Relaxed structures from a DFT study of O2 adsorbed on Ge(100)-(2×1), with one Cl on each dimer atom

They can include metastable forms and reference structures, such as a clean host or a free molecule. Learned potentials proposed many of the starting structures, and made any amorphous part.

A slab (Cl8Ge56H16O2), relaxed in r2SCAN+rVV10 with the first 32 atoms held:
82
Lattice="11.3135 0 0 0 11.3135 0 0 0 28" pbc="T T F"
H 3.676 0.848 5.005
H 9.331 0.846 5
H 4.809 1.98 5.005
H 10.467 1.982 5
H 0.846 3.675 5
H 6.505 3.676 5.005
H 1.982 4.811 5
H 7.637 4.809 5.005
H 3.675 6.503 5
H 9.333 6.505 5.005
H 4.811 7.639 5
H 10.465 7.637 5.005
H 0.848 9.333 5.005
H 6.503 9.331 5
H 1.98 10.465 5.005
H 7.639 10.467 5
Ge 2.828 0 5.937
Ge 8.485 0 5.937
Ge 0 2.828 5.937
Ge 5.657 2.828 5.937
Ge 2.828 5.657 5.937
Ge 8.485 5.657 5.937
Ge 0 8.485 5.937
Ge 5.657 8.485 5.937
Ge 1.414 1.414 7.351
Ge 7.071 1.414 7.351
Ge 4.243 4.243 7.351
Ge 9.899 4.243 7.351
Ge 1.414 7.071 7.351
Ge 7.071 7.071 7.351
Ge 4.243 9.899 7.351
Ge 9.899 9.899 7.351
Ge 11.303 0.01 8.767
Ge 2.816 2.839 8.752
Ge 8.515 2.799 8.758
Ge 0.005 5.643 8.753
Ge 5.627 5.687 8.755
Ge 2.845 8.469 8.769
Ge 8.474 8.497 8.752
Ge 5.671 11.308 8.753
Ge 4.235 1.409 10.115
Ge 7.07 4.244 10.066
Ge 9.904 7.079 10.115
Ge 1.416 9.897 10.127
Ge 1.402 4.232 10.201
Ge 7.082 9.912 10.201
Ge 9.909 1.405 10.253
Ge 4.24 7.074 10.258
Ge 2.83 -0.001 11.517
Ge 5.671 2.848 11.457
Ge 8.467 5.642 11.458
Ge 0 8.484 11.517
Ge 0.035 2.812 11.692
Ge 2.785 5.632 11.661
Ge 5.682 8.529 11.662
Ge 8.502 11.279 11.692
Ge 4.228 4.12 12.948
Ge 7.194 7.086 12.95
Ge 6.972 1.428 12.953
Ge 9.887 4.343 12.954
Ge 1.37 7.111 13.033
Ge 4.204 9.944 13.034
Ge 1.456 1.321 13.079
Ge 9.993 9.858 13.08
Ge 5.517 5.797 14.108
Ge 8.372 2.943 14.237
Ge 5.137 0.514 14.288
Ge 3.346 2.286 14.296
Ge 10.8 6.178 14.288
O 4.207 7.111 14.347
Ge 9.028 7.968 14.298
Ge 2.427 8.886 14.328
Ge 0.63 10.684 14.333
Cl 9.528 1.789 15.618
Cl 7.133 4.183 15.615
O 4.83 6.481 15.604
Cl 5.765 0.067 16.293
Cl 2.908 2.905 16.304
Cl 11.249 5.55 16.293
Cl 8.409 8.404 16.306
Cl 2.704 8.603 16.43
Cl 0.308 11.007 16.443

A slab (Cl8Ge56H16O2, net moment 2 μB), relaxed in r2SCAN+rVV10 with the first 32 atoms held:
82
Lattice="11.3135 0 0 0 11.3135 0 0 0 28" pbc="T T F"
H 3.676 0.848 5.005
H 9.331 0.846 5
H 4.809 1.98 5.005
H 10.467 1.982 5
H 0.846 3.675 5
H 6.505 3.676 5.005
H 1.982 4.811 5
H 7.637 4.809 5.005
H 3.675 6.503 5
H 9.333 6.505 5.005
H 4.811 7.639 5
H 10.465 7.637 5.005
H 0.848 9.333 5.005
H 6.503 9.331 5
H 1.98 10.465 5.005
H 7.639 10.467 5
Ge 2.828 0 5.937
Ge 8.485 0 5.937
Ge 0 2.828 5.937
Ge 5.657 2.828 5.937
Ge 2.828 5.657 5.937
Ge 8.485 5.657 5.937
Ge 0 8.485 5.937
Ge 5.657 8.485 5.937
Ge 1.414 1.414 7.351
Ge 7.071 1.414 7.351
Ge 4.243 4.243 7.351
Ge 9.899 4.243 7.351
Ge 1.414 7.071 7.351
Ge 7.071 7.071 7.351
Ge 4.243 9.899 7.351
Ge 9.899 9.899 7.351
Ge 11.296 0.016 8.757
Ge 8.501 2.812 8.757
Ge 2.809 2.853 8.757
Ge 0.024 5.638 8.758
Ge 5.633 5.676 8.758
Ge 2.848 8.461 8.758
Ge 8.469 8.502 8.757
Ge 5.673 11.298 8.757
Ge 4.242 1.423 10.094
Ge 7.062 4.243 10.095
Ge 9.908 7.071 10.095
Ge 1.414 9.891 10.094
Ge 9.905 1.42 10.233
Ge 1.427 4.255 10.248
Ge 4.23 7.058 10.248
Ge 7.065 9.893 10.233
Ge 2.828 0 11.456
Ge 5.644 2.841 11.482
Ge 8.485 5.657 11.456
Ge 0.012 8.473 11.482
Ge 8.485 0 11.666
Ge 0.01 2.839 11.684
Ge 2.828 5.657 11.742
Ge 5.646 8.475 11.684
Ge 1.482 1.36 12.993
Ge 7.017 1.468 12.979
Ge 9.845 4.311 12.993
Ge 7.125 7.003 12.993
Ge 9.953 9.846 12.979
Ge 4.174 9.954 12.993
Ge 4.309 4.176 13.073
Ge 1.347 7.138 13.073
Ge 5.165 0.493 14.236
Ge 7.992 3.32 14.236
Ge 8.977 7.994 14.236
Ge 0.491 10.821 14.236
Ge 3.368 2.25 14.276
Ge 6.235 5.117 14.276
Ge 10.735 6.197 14.276
Ge 2.288 9.064 14.276
O 2.829 5.657 15.386
Cl 11.247 0.021 16.247
Cl 8.507 2.764 16.247
Cl 8.463 8.551 16.247
Cl 5.721 11.292 16.247
Cl 2.849 2.532 16.345
Cl 5.954 5.636 16.345
Cl 11.017 5.679 16.346
Cl 2.806 8.783 16.346
O 2.829 5.657 16.591

A slab (Cl8Ge56H16O2), relaxed in r2SCAN+rVV10 with the first 32 atoms held:
82
Lattice="11.3135 0 0 0 11.3135 0 0 0 28" pbc="T T F"
H 3.676 0.848 5.005
H 9.331 0.846 5
H 4.809 1.98 5.005
H 10.467 1.982 5
H 0.846 3.675 5
H 6.505 3.676 5.005
H 1.982 4.811 5
H 7.637 4.809 5.005
H 3.675 6.503 5
H 9.333 6.505 5.005
H 4.811 7.639 5
H 10.465 7.637 5.005
H 0.848 9.333 5.005
H 6.503 9.331 5
H 1.98 10.465 5.005
H 7.639 10.467 5
Ge 2.828 0 5.937
Ge 8.485 0 5.937
Ge 0 2.828 5.937
Ge 5.657 2.828 5.937
Ge 2.828 5.657 5.937
Ge 8.485 5.657 5.937
Ge 0 8.485 5.937
Ge 5.657 8.485 5.937
Ge 1.414 1.414 7.351
Ge 7.071 1.414 7.351
Ge 4.243 4.243 7.351
Ge 9.899 4.243 7.351
Ge 1.414 7.071 7.351
Ge 7.071 7.071 7.351
Ge 4.243 9.899 7.351
Ge 9.899 9.899 7.351
Ge 5.67 11.299 8.74
Ge 8.522 2.799 8.75
Ge 2.805 2.859 8.757
Ge 5.627 5.686 8.752
Ge 11.288 5.665 8.757
Ge 2.829 8.489 8.768
Ge 8.486 8.489 8.76
Ge 0.006 11.303 8.774
Ge 4.229 1.398 10.08
Ge 7.085 4.249 10.055
Ge 9.915 1.398 10.238
Ge 1.375 4.263 10.211
Ge 4.229 7.081 10.24
Ge 9.944 7.133 10.163
Ge 1.361 9.833 10.173
Ge 7.089 9.916 10.196
Ge 5.714 2.794 11.4
Ge 8.468 5.662 11.448
Ge 2.813 11.309 11.467
Ge 5.675 8.53 11.646
Ge 0.022 2.811 11.692
Ge 2.782 5.657 11.668
Ge 0.205 8.258 11.675
Ge 8.535 11.261 11.685
Ge 4.21 4.031 12.823
Ge 6.998 1.415 12.937
Ge 9.916 4.396 12.958
Ge 7.188 7.1 12.969
Ge 10.04 9.766 12.955
Ge 4.205 9.976 12.984
Ge 1.466 1.319 13.057
Ge 1.851 6.771 13.692
Ge 5.534 5.64 13.999
Ge 8.356 2.995 14.216
Ge 5.16 0.515 14.262
Ge 3.36 2.263 14.277
Ge 9.079 7.97 14.298
Ge 0.541 10.712 14.285
Ge 10.862 6.153 14.398
Ge 2.421 9.054 14.362
O 3.028 5.881 14.921
O 4.297 6.62 14.868
Cl 6.89 4.332 15.537
Cl 9.317 1.985 15.829
Cl 5.849 0.112 16.259
Cl 2.937 2.858 16.293
Cl 8.415 8.424 16.296
Cl 10.854 5.415 16.433
Cl 3.024 9.04 16.432
Cl 0.159 11.008 16.388

A slab (Cl8Ge56H16O2, net moment 2 μB), relaxed in r2SCAN+rVV10 with the first 32 atoms held:
82
Lattice="11.3135 0 0 0 11.3135 0 0 0 28" pbc="T T F"
H 3.676 0.848 5.005
H 9.331 0.846 5
H 4.809 1.98 5.005
H 10.467 1.982 5
H 0.846 3.675 5
H 6.505 3.676 5.005
H 1.982 4.811 5
H 7.637 4.809 5.005
H 3.675 6.503 5
H 9.333 6.505 5.005
H 4.811 7.639 5
H 10.465 7.637 5.005
H 0.848 9.333 5.005
H 6.503 9.331 5
H 1.98 10.465 5.005
H 7.639 10.467 5
Ge 2.828 0 5.937
Ge 8.485 0 5.937
Ge 0 2.828 5.937
Ge 5.657 2.828 5.937
Ge 2.828 5.657 5.937
Ge 8.485 5.657 5.937
Ge 0 8.485 5.937
Ge 5.657 8.485 5.937
Ge 1.414 1.414 7.351
Ge 7.071 1.414 7.351
Ge 4.243 4.243 7.351
Ge 9.899 4.243 7.351
Ge 1.414 7.071 7.351
Ge 7.071 7.071 7.351
Ge 4.243 9.899 7.351
Ge 9.899 9.899 7.351
Ge 11.294 0.019 8.757
Ge 2.809 2.848 8.757
Ge 8.504 2.809 8.757
Ge 0.019 5.637 8.757
Ge 5.638 5.676 8.758
Ge 2.848 8.466 8.757
Ge 8.466 8.504 8.758
Ge 5.676 11.294 8.757
Ge 4.242 1.414 10.093
Ge 7.071 4.243 10.093
Ge 9.899 7.071 10.093
Ge 1.415 9.9 10.092
Ge 9.899 1.414 10.242
Ge 1.414 4.242 10.242
Ge 4.243 7.071 10.242
Ge 7.071 9.899 10.242
Ge 2.828 0 11.467
Ge 5.656 2.828 11.466
Ge 8.485 5.657 11.467
Ge 0 8.486 11.466
Ge 8.485 0 11.696
Ge 0 2.828 11.696
Ge 2.828 5.657 11.696
Ge 5.657 8.485 11.696
Ge 1.477 1.351 13.009
Ge 7.008 1.477 13.008
Ge 4.306 4.179 13.008
Ge 9.836 4.305 13.009
Ge 7.134 7.008 13.009
Ge 1.351 7.134 13.007
Ge 9.963 9.836 13.007
Ge 4.18 9.962 13.009
Ge 5.135 0.522 14.261
Ge 3.351 2.306 14.261
Ge 7.963 3.35 14.262
Ge 6.178 5.134 14.262
Ge 10.792 6.179 14.261
Ge 9.008 7.963 14.261
Ge 2.306 9.007 14.261
Ge 0.522 10.791 14.261
Cl 5.655 0.002 16.282
Cl 2.83 2.826 16.282
Cl 8.485 2.822 16.28
Cl 0.007 5.66 16.28
Cl 5.651 5.657 16.28
Cl 2.826 8.487 16.282
Cl 8.488 8.492 16.279
Cl 0.002 11.311 16.282
O 8.451 5.603 18.382
O 9.156 6.354 19.009

A slab (Cl8Ge56H16O2, net moment 2 μB), relaxed in r2SCAN+rVV10 with the first 32 atoms held:
82
Lattice="11.3135 0 0 0 11.3135 0 0 0 28" pbc="T T F"
H 3.676 0.848 5.005
H 9.331 0.846 5
H 4.809 1.98 5.005
H 10.467 1.982 5
H 0.846 3.675 5
H 6.505 3.676 5.005
H 1.982 4.811 5
H 7.637 4.809 5.005
H 3.675 6.503 5
H 9.333 6.505 5.005
H 4.811 7.639 5
H 10.465 7.637 5.005
H 0.848 9.333 5.005
H 6.503 9.331 5
H 1.98 10.465 5.005
H 7.639 10.467 5
Ge 2.828 0 5.937
Ge 8.485 0 5.937
Ge 0 2.828 5.937
Ge 5.657 2.828 5.937
Ge 2.828 5.657 5.937
Ge 8.485 5.657 5.937
Ge 0 8.485 5.937
Ge 5.657 8.485 5.937
Ge 1.414 1.414 7.351
Ge 7.071 1.414 7.351
Ge 4.243 4.243 7.351
Ge 9.899 4.243 7.351
Ge 1.414 7.071 7.351
Ge 7.071 7.071 7.351
Ge 4.243 9.899 7.351
Ge 9.899 9.899 7.351
Ge 11.294 0.019 8.757
Ge 2.809 2.848 8.757
Ge 8.505 2.809 8.757
Ge 0.019 5.637 8.757
Ge 5.638 5.676 8.758
Ge 2.848 8.466 8.757
Ge 8.466 8.504 8.758
Ge 5.676 11.294 8.757
Ge 4.242 1.414 10.093
Ge 7.071 4.242 10.093
Ge 9.899 7.071 10.093
Ge 1.414 9.899 10.093
Ge 9.899 1.414 10.242
Ge 1.414 4.242 10.242
Ge 4.242 7.071 10.242
Ge 7.071 9.899 10.242
Ge 2.828 0 11.467
Ge 5.657 2.828 11.466
Ge 8.485 5.656 11.467
Ge 0 8.485 11.466
Ge 8.485 0 11.697
Ge 0 2.828 11.696
Ge 2.828 5.657 11.695
Ge 5.657 8.485 11.696
Ge 1.477 1.351 13.009
Ge 7.008 1.477 13.009
Ge 4.306 4.179 13.007
Ge 9.836 4.305 13.009
Ge 7.134 7.008 13.008
Ge 1.351 7.134 13.007
Ge 9.963 9.836 13.009
Ge 4.18 9.962 13.008
Ge 5.134 0.522 14.262
Ge 3.351 2.306 14.261
Ge 7.962 3.351 14.262
Ge 6.178 5.135 14.26
Ge 10.791 6.179 14.261
Ge 9.008 7.963 14.261
Ge 2.306 9.007 14.261
Ge 0.523 10.791 14.262
Cl 5.654 0.001 16.282
Cl 2.834 2.833 16.28
Cl 8.483 2.832 16.283
Cl 0.005 5.663 16.281
Cl 5.652 5.658 16.279
Cl 2.829 8.481 16.279
Cl 8.486 8.482 16.282
Cl 0.004 11.311 16.283
O 2.679 5.507 18.406
O 3.489 6.316 18.784
